Relaxed structures from a DFT study of Al on Si's site at the 90° Shockley partial in Si (Fd-3m)

They can include metastable forms and reference structures, such as a clean host or a free molecule. Learned potentials proposed many of the starting structures, and made any amorphous part.

The defect in the dipole's cell (AlSi575, net moment 0.4 μB), relaxed in r2SCAN:
576
Lattice="18.8602 -18.9094 0.0129 21.0645 18.9094 -0.0214 0 0 15.3992" pbc="T T T"
Si 19.643 -16.15 0.019
Si 21.832 -15.35 0.02
Si 15.069 -12.999 0.012
Si 21.738 -12.991 0.014
Si 17.291 -12.204 0.016
Si 23.923 -12.162 0.013
Si 10.548 -9.878 0.014
Si 17.263 -9.837 0.012
Si 23.899 -9.82 0.009
Si 19.488 -9.053 0.012
Si 19.522 -6.691 0.012
Si 26.128 -6.699 0.002
Si 8.262 -5.887 0.009
Si 15.07 -5.899 0.005
Si 21.749 -5.901 0.009
Si 28.341 -5.932 0.024
Si 28.385 -3.588 0.033
Si 15.169 -3.532 0.005
Si 21.857 -3.541 0.01
Si 3.683 -2.759 0.02
Si 17.443 -2.758 0.005
Si 24.091 -2.749 0.002
Si 17.741 -0.408 0.014
Si 1.084 0.395 0.031
Si 19.979 0.396 -0.005
Si 20.258 2.747 0.006
Si 26.996 2.709 -0.009
Si 34.032 2.707 0.003
Si 7.341 2.789 0.002
Si 13.744 2.892 0.017
Si 22.506 3.542 0.006
Si 36.238 3.543 0.012
Si 15.953 3.602 0.007
Si 29.344 5.825 0.034
Si 16.017 5.938 0.011
Si 22.618 5.901 0.005
Si 31.602 6.627 -0.01
Si 18.228 6.706 0.004
Si 24.862 6.676 0.006
Si 24.894 9.044 0.004
Si 11.644 9.061 -0.008
Si 18.251 9.053 0.007
Si 13.852 9.822 0.026
Si 20.459 9.846 0
Si 27.13 9.827 0.014
Si 20.425 12.203 -0.002
Si 27.104 12.202 0.001
Si 16.029 12.928 -0.006
Si 22.634 12.992 -0.004
Si 22.538 15.352 -0.006
Si 18.111 16.13 -0.007
Si 3.349 -0.399 0.081
Si 7.631 0.426 0.072
Si 29.277 3.441 0.081
Si 13.829 12.155 0.059
Si 30.601 -2.876 0.172
Si 13.35 0.61 0.263
Si 31.149 -0.642 0.675
Si 11.135 0.614 1.255
Si 33.352 -0.619 1.67
Si 11.721 -3.428 1.806
Si 10.578 2.865 1.76
Si 16.335 -16.146 1.945
Si 18.534 -15.346 1.948
Si 18.423 -12.988 1.938
Si 25.024 -12.96 1.924
Si 13.893 -12.26 1.935
Si 20.631 -12.199 1.937
Si 13.892 -9.867 1.928
Si 20.599 -9.841 1.934
Si 27.188 -9.82 1.908
Si 16.131 -9.065 1.938
Si 29.406 -9.096 1.928
Si 9.431 -9.046 1.94
Si 22.807 -9.042 1.935
Si 29.403 -6.776 1.935
Si 16.167 -6.688 1.941
Si 22.837 -6.691 1.933
Si 9.437 -6.641 1.929
Si 18.414 -5.909 1.938
Si 25.052 -5.908 1.927
Si 11.688 -5.827 1.869
Si 25.144 -3.555 1.929
Si 4.835 -3.536 1.949
Si 18.52 -3.544 1.941
Si 33.757 -2.908 1.934
Si 20.771 -2.753 1.931
Si 14.057 -2.704 1.909
Si 21.048 -0.4 1.915
Si 27.619 -0.426 1.884
Si 23.317 0.39 1.866
Si 37.714 0.401 1.918
Si 23.602 2.742 1.929
Si 4.078 2.759 1.935
Si 16.966 2.753 1.937
Si 32.724 3.377 1.914
Si 19.191 3.543 1.934
Si 25.885 3.491 1.926
Si 6.229 3.607 1.906
Si 12.711 3.727 1.921
Si 32.717 5.793 1.913
Si 19.298 5.899 1.931
Si 25.985 5.869 1.924
Si 12.735 6.035 1.932
Si 14.95 6.735 1.936
Si 21.522 6.695 1.929
Si 8.343 6.767 1.863
Si 28.262 9.036 1.944
Si 14.955 9.064 1.948
Si 21.558 9.056 1.928
Si 17.157 9.841 1.932
Si 23.783 9.844 1.926
Si 17.122 12.183 1.933
Si 23.758 12.209 1.925
Si 19.314 12.985 1.925
Si 25.981 13.007 1.926
Si 19.214 15.337 1.918
Si 21.401 16.141 1.918
Si 21.084 18.5 1.928
Si 31.601 -6.024 2.028
Si 27.361 -2.783 1.959
Si 7.06 -2.709 1.956
Si 14.53 -0.375 2.01
Si 4.481 0.412 2.001
Si 16.748 0.398 1.962
Si 30.361 2.656 2.031
Si 28.246 6.643 1.961
Si 31.582 -3.702 2.1
Si 6.793 -0.342 2.107
Si 29.819 0.339 2.318
Si 11.234 -0.344 3.462
Si 34.255 0.334 3.682
Si 9.47 3.682 3.696
Si 26.091 -9.068 3.841
Si 12.775 -9.036 3.845
Si 12.793 -6.636 3.824
Si 24.078 -2.758 3.85
Si 10.66 -2.651 3.754
Si 24.299 -0.403 3.824
Si 36.567 -0.418 3.788
Si 1.106 0.404 3.848
Si 26.517 0.37 3.776
Si 33.979 2.702 3.818
Si 13.683 2.78 3.828
Si 36.207 3.527 3.833
Si 22.627 5.904 3.85
Si 9.45 6.006 3.766
Si 31.606 6.627 3.849
Si 24.874 6.684 3.844
Si 24.91 9.061 3.847
Si 27.146 12.256 3.849
Si 22.623 12.984 3.847
Si 22.521 15.341 3.842
Si 18.111 16.144 3.841
Si 19.653 -16.146 3.872
Si 21.839 -15.343 3.872
Si 15.061 -13.014 3.855
Si 21.735 -12.992 3.863
Si 17.286 -12.217 3.86
Si 23.928 -12.194 3.858
Si 10.546 -9.877 3.861
Si 17.262 -9.85 3.858
Si 23.892 -9.85 3.856
Si 19.487 -9.062 3.858
Si 19.522 -6.701 3.857
Si 26.096 -6.74 3.852
Si 28.311 -6.038 3.856
Si 15.054 -5.873 3.863
Si 21.747 -5.905 3.857
Si 8.324 -5.806 3.863
Si 28.334 -3.73 3.865
Si 34.821 -3.618 3.886
Si 15.128 -3.496 3.87
Si 21.852 -3.549 3.853
Si 8.312 -3.391 3.854
Si 3.658 -2.766 3.864
Si 17.421 -2.745 3.867
Si 3.337 -0.407 3.871
Si 17.724 -0.395 3.923
Si 13.43 0.423 3.902
Si 19.995 0.393 3.874
Si 20.264 2.746 3.859
Si 26.982 2.7 3.875
Si 7.297 2.891 3.857
Si 22.51 3.539 3.851
Si 15.899 3.55 3.857
Si 29.352 5.819 3.911
Si 15.993 5.903 3.86
Si 18.208 6.684 3.854
Si 11.643 6.771 3.853
Si 18.24 9.034 3.853
Si 11.639 9.091 3.861
Si 13.86 9.809 3.882
Si 20.447 9.836 3.852
Si 27.149 9.866 3.857
Si 13.845 12.131 3.917
Si 20.416 12.193 3.85
Si 16.024 12.949 3.867
Si 30.47 -2.871 4.028
Si 29.325 3.416 3.985
Si 7.704 0.601 4.123
Si 29.912 -0.617 4.529
Si 9.908 0.605 5.124
Si 27.697 -0.612 5.525
Si 10.446 2.849 5.628
Si 11.711 -3.438 5.739
Si 33.416 -0.43 5.717
Si 37.699 0.394 5.706
Si 8.358 6.748 5.715
Si 21.104 18.509 5.744
Si 16.297 -16.156 5.785
Si 18.508 -15.359 5.791
Si 18.412 -12.999 5.789
Si 25.024 -12.945 5.797
Si 13.938 -12.212 5.782
Si 20.621 -12.209 5.788
Si 20.588 -9.852 5.786
Si 13.913 -9.835 5.769
Si 27.196 -9.828 5.761
Si 9.43 -9.051 5.788
Si 16.149 -9.051 5.781
Si 22.796 -9.06 5.78
Si 29.402 -9.065 5.796
Si 16.181 -6.683 5.778
Si 22.819 -6.713 5.783
Si 29.4 -6.742 5.804
Si 9.435 -6.65 5.785
Si 31.605 -6.001 5.846
Si 18.425 -5.907 5.781
Si 25.03 -5.942 5.777
Si 11.682 -5.835 5.763
Si 25.093 -3.606 5.78
Si 4.819 -3.549 5.78
Si 18.534 -3.548 5.78
Si 27.302 -2.895 5.771
Si 20.784 -2.752 5.78
Si 33.707 -2.795 5.786
Si 7.031 -2.71 5.771
Si 14.018 -2.699 5.818
Si 21.067 -0.402 5.791
Si 4.321 0.406 5.822
Si 16.587 0.403 5.846
Si 23.306 0.402 5.773
Si 16.947 2.747 5.785
Si 4.085 2.771 5.783
Si 23.596 2.753 5.78
Si 19.179 3.536 5.777
Si 25.871 3.525 5.779
Si 32.858 3.502 5.782
Si 6.241 3.629 5.801
Si 12.658 3.582 5.755
Si 12.703 5.927 5.764
Si 19.294 5.895 5.778
Si 25.972 5.893 5.778
Si 32.78 5.876 5.772
Si 14.917 6.69 5.786
Si 21.521 6.688 5.773
Si 28.229 6.664 5.806
Si 14.94 9.029 5.803
Si 21.556 9.049 5.774
Si 28.257 9.05 5.785
Si 17.147 9.811 5.779
Si 23.781 9.835 5.772
Si 17.124 12.154 5.777
Si 23.752 12.2 5.769
Si 19.309 12.985 5.773
Si 25.972 12.998 5.77
Si 19.217 15.344 5.768
Si 21.406 16.145 5.768
Si 31.58 -3.678 5.902
Si 6.529 -0.376 5.883
Si 14.265 -0.337 5.947
Si 30.63 2.679 5.886
Si 31.23 0.37 6.18
Si 9.815 -0.376 7.309
Si 26.782 0.332 7.544
Si 10.411 -2.683 7.596
Si 24.458 -0.408 7.641
Si 34.517 0.371 7.606
Si 9.466 3.675 7.588
Si 9.442 5.997 7.643
Si 19.647 -16.15 7.714
Si 21.835 -15.348 7.717
Si 15.069 -12.999 7.714
Si 21.739 -12.99 7.713
Si 17.291 -12.205 7.715
Si 23.925 -12.161 7.712
Si 10.548 -9.869 7.715
Si 17.262 -9.838 7.712
Si 23.901 -9.819 7.709
Si 12.784 -9.056 7.697
Si 19.488 -9.053 7.711
Si 26.109 -9.036 7.686
Si 12.815 -6.67 7.674
Si 19.521 -6.691 7.712
Si 26.131 -6.696 7.702
Si 8.262 -5.886 7.709
Si 15.07 -5.899 7.705
Si 21.749 -5.901 7.709
Si 28.343 -5.929 7.724
Si 28.388 -3.583 7.733
Si 34.808 -3.634 7.688
Si 8.187 -3.512 7.698
Si 15.169 -3.532 7.705
Si 21.856 -3.541 7.71
Si 3.683 -2.757 7.72
Si 17.443 -2.759 7.705
Si 24.091 -2.751 7.702
Si 17.74 -0.409 7.713
Si 36.727 -0.411 7.664
Si 1.086 0.396 7.729
Si 19.978 0.395 7.695
Si 20.252 2.746 7.702
Si 27.021 2.696 7.666
Si 34.01 2.706 7.717
Si 7.342 2.789 7.702
Si 13.742 2.892 7.717
Si 29.334 3.429 7.735
Si 22.497 3.543 7.699
Si 36.224 3.544 7.703
Si 15.951 3.601 7.709
Si 29.358 5.829 7.718
Si 16.016 5.937 7.711
Si 22.616 5.903 7.702
Si 31.608 6.638 7.698
Si 11.647 6.739 7.684
Si 18.227 6.706 7.704
Si 24.86 6.68 7.703
Si 24.893 9.047 7.7
Si 11.644 9.062 7.693
Si 18.251 9.052 7.706
Si 13.852 9.822 7.726
Si 20.458 9.847 7.7
Si 27.126 9.836 7.708
Si 20.425 12.203 7.697
Si 27.103 12.209 7.697
Si 16.024 12.939 7.691
Si 22.634 12.994 7.696
Si 22.539 15.353 7.693
Si 18.107 16.133 7.691
Si 3.35 -0.399 7.781
Si 7.631 0.426 7.772
Si 13.829 12.156 7.759
Si 30.602 -2.849 7.862
Si 13.349 0.61 7.963
Si 31.139 -0.603 8.372
Si 11.135 0.614 8.955
Si 33.347 -0.606 9.371
Si 11.721 -3.427 9.506
Si 10.578 2.865 9.461
Si 16.339 -16.146 9.634
Si 18.537 -15.345 9.638
Si 18.424 -12.988 9.637
Si 25.025 -12.959 9.623
Si 13.894 -12.258 9.638
Si 20.632 -12.198 9.636
Si 13.892 -9.865 9.629
Si 20.599 -9.841 9.633
Si 27.188 -9.818 9.608
Si 16.132 -9.064 9.639
Si 29.407 -9.094 9.628
Si 9.432 -9.044 9.642
Si 22.808 -9.041 9.634
Si 29.402 -6.773 9.636
Si 16.168 -6.688 9.641
Si 22.838 -6.69 9.633
Si 9.437 -6.64 9.629
Si 18.414 -5.908 9.637
Si 25.053 -5.907 9.627
Si 11.688 -5.826 9.569
Si 25.145 -3.554 9.63
Si 4.835 -3.536 9.649
Si 18.521 -3.544 9.641
Si 33.751 -2.898 9.632
Si 20.772 -2.752 9.631
Si 14.058 -2.703 9.608
Si 21.049 -0.4 9.614
Si 27.623 -0.425 9.59
Si 23.32 0.39 9.564
Si 37.714 0.401 9.615
Si 23.604 2.743 9.608
Si 4.078 2.76 9.633
Si 16.966 2.753 9.637
Si 32.726 3.38 9.637
Si 19.191 3.542 9.633
Si 25.886 3.494 9.601
Si 6.229 3.607 9.605
Si 12.711 3.727 9.622
Si 32.718 5.796 9.622
Si 19.299 5.898 9.629
Si 25.984 5.872 9.615
Si 12.735 6.035 9.632
Si 28.243 6.649 9.648
Si 14.95 6.736 9.636
Si 21.522 6.695 9.628
Si 8.343 6.768 9.563
Si 28.262 9.04 9.627
Si 14.955 9.064 9.647
Si 21.558 9.056 9.627
Si 17.157 9.841 9.629
Si 23.783 9.844 9.625
Si 17.122 12.184 9.626
Si 23.758 12.21 9.623
Si 19.313 12.986 9.623
Si 25.982 13.007 9.626
Si 19.214 15.338 9.615
Si 21.401 16.141 9.616
Si 21.084 18.5 9.625
Si 31.598 -6.013 9.721
Si 27.362 -2.782 9.66
Si 7.06 -2.709 9.656
Si 14.53 -0.375 9.71
Si 4.481 0.412 9.7
Si 16.748 0.398 9.662
Si 30.361 2.662 9.723
Si 31.576 -3.688 9.793
Si 6.793 -0.342 9.806
Si 29.817 0.348 10.038
Si 11.234 -0.344 11.162
Si 34.258 0.335 11.389
Si 9.469 3.682 11.396
Si 26.091 -9.068 11.54
Si 12.774 -9.035 11.546
Si 12.793 -6.635 11.524
Si 24.08 -2.755 11.55
Si 10.66 -2.652 11.454
Si 24.305 -0.4 11.525
Si 36.568 -0.419 11.485
Si 1.105 0.403 11.547
Si 26.521 0.381 11.477
Si 26.96 2.717 11.548
Si 34.011 2.708 11.525
Si 13.685 2.78 11.528
Si 22.52 3.538 11.544
Si 36.23 3.528 11.521
Si 22.63 5.903 11.547
Si 9.45 6.007 11.465
Si 24.876 6.682 11.542
Si 24.912 9.058 11.545
Si 20.417 12.192 11.549
Si 27.148 12.25 11.546
Si 22.624 12.983 11.546
Si 22.521 15.34 11.541
Si 18.114 16.143 11.538
Si 19.65 -16.147 11.568
Si 21.837 -15.344 11.57
Si 15.064 -13.012 11.558
Si 21.734 -12.992 11.562
Si 17.288 -12.215 11.56
Si 23.927 -12.194 11.558
Si 10.547 -9.881 11.562
Si 23.891 -9.85 11.556
Si 17.264 -9.848 11.558
Si 19.489 -9.06 11.557
Si 19.524 -6.699 11.557
Si 26.095 -6.74 11.552
Si 28.311 -6.035 11.557
Si 15.054 -5.872 11.563
Si 21.748 -5.903 11.556
Si 8.324 -5.808 11.564
Si 28.334 -3.727 11.568
Si 34.824 -3.624 11.577
Si 15.129 -3.495 11.57
Si 21.854 -3.547 11.553
Si 8.312 -3.392 11.554
Si 3.658 -2.768 11.564
Si 17.422 -2.745 11.567
Si 3.336 -0.407 11.57
Si 17.725 -0.395 11.622
Si 13.431 0.423 11.602
Si 19.997 0.394 11.572
Si 20.271 2.747 11.555
Si 7.296 2.891 11.557
Si 29.266 3.448 11.633
Si 15.901 3.55 11.557
Si 29.335 5.829 11.59
Si 15.994 5.903 11.56
Si 31.601 6.622 11.556
Si 18.21 6.684 11.553
Si 11.643 6.772 11.553
Si 18.241 9.035 11.551
Si 11.639 9.092 11.56
Si 13.858 9.814 11.579
Si 20.449 9.835 11.552
Si 27.152 9.858 11.554
Si 13.843 12.138 11.612
Si 16.027 12.945 11.561
Si 30.47 -2.867 11.724
Si 7.704 0.601 11.822
Si 29.94 -0.611 12.251
Si 9.907 0.605 12.823
Si 27.712 -0.595 13.227
Si 10.446 2.849 13.328
Si 11.711 -3.438 13.439
Si 33.435 -0.471 13.42
Si 37.699 0.392 13.406
Si 8.358 6.748 13.415
Si 21.103 18.508 13.444
Si 16.301 -16.156 13.485
Si 18.511 -15.36 13.491
Si 18.411 -12.999 13.489
Si 25.023 -12.945 13.496
Si 13.941 -12.198 13.481
Si 20.622 -12.209 13.488
Si 20.588 -9.852 13.486
Si 13.921 -9.825 13.469
Si 27.195 -9.828 13.461
Si 9.429 -9.055 13.488
Si 22.797 -9.059 13.48
Si 29.402 -9.065 13.495
Si 16.154 -9.044 13.481
Si 9.435 -6.653 13.485
Si 16.184 -6.677 13.478
Si 22.82 -6.711 13.482
Si 29.4 -6.742 13.504
Si 31.606 -5.999 13.545
Si 18.428 -5.904 13.481
Si 25.031 -5.938 13.477
Si 11.681 -5.836 13.462
Si 4.82 -3.553 13.48
Si 25.098 -3.601 13.48
Si 18.536 -3.545 13.48
Si 27.306 -2.88 13.471
Si 20.785 -2.75 13.48
Si 33.726 -2.821 13.487
Si 7.03 -2.711 13.471
Si 14.018 -2.699 13.518
Si 21.069 -0.4 13.49
Si 4.32 0.406 13.522
Si 16.589 0.404 13.546
Si 23.307 0.404 13.472
Si 16.954 2.747 13.484
Si 4.081 2.771 13.483
Si 23.599 2.755 13.479
Si 19.187 3.535 13.476
Si 25.87 3.526 13.478
Si 32.91 3.505 13.471
Si 6.238 3.629 13.501
Si 12.658 3.582 13.454
Si 12.704 5.927 13.463
Si 19.297 5.896 13.477
Si 25.972 5.892 13.478
Si 32.797 5.871 13.47
Si 14.917 6.692 13.485
Si 21.524 6.685 13.473
Si 28.229 6.658 13.506
Si 14.939 9.032 13.5
Si 21.558 9.047 13.474
Si 28.257 9.043 13.486
Si 17.148 9.81 13.477
Si 23.784 9.831 13.472
Si 17.125 12.152 13.474
Si 23.753 12.197 13.468
Si 19.31 12.984 13.472
Si 25.975 12.992 13.47
Si 19.217 15.342 13.466
Si 21.407 16.144 13.467
Si 31.583 -3.675 13.599
Si 6.528 -0.377 13.583
Si 14.266 -0.337 13.647
Al 30.604 2.68 13.573
Si 31.292 0.329 13.906
Si 9.814 -0.376 15.009
Si 26.777 0.344 15.243
Si 10.41 -2.684 15.296
Si 24.458 -0.406 15.341
Si 34.522 0.365 15.305
Si 9.465 3.674 15.287
Si 9.441 5.997 15.342
Si 12.782 -9.057 15.395
Si 26.107 -9.039 15.386
Si 12.814 -6.671 15.374
Si 34.817 -3.649 15.392
Si 8.187 -3.513 15.398
Si 36.729 -0.414 15.367
Si 11.647 6.739 15.383
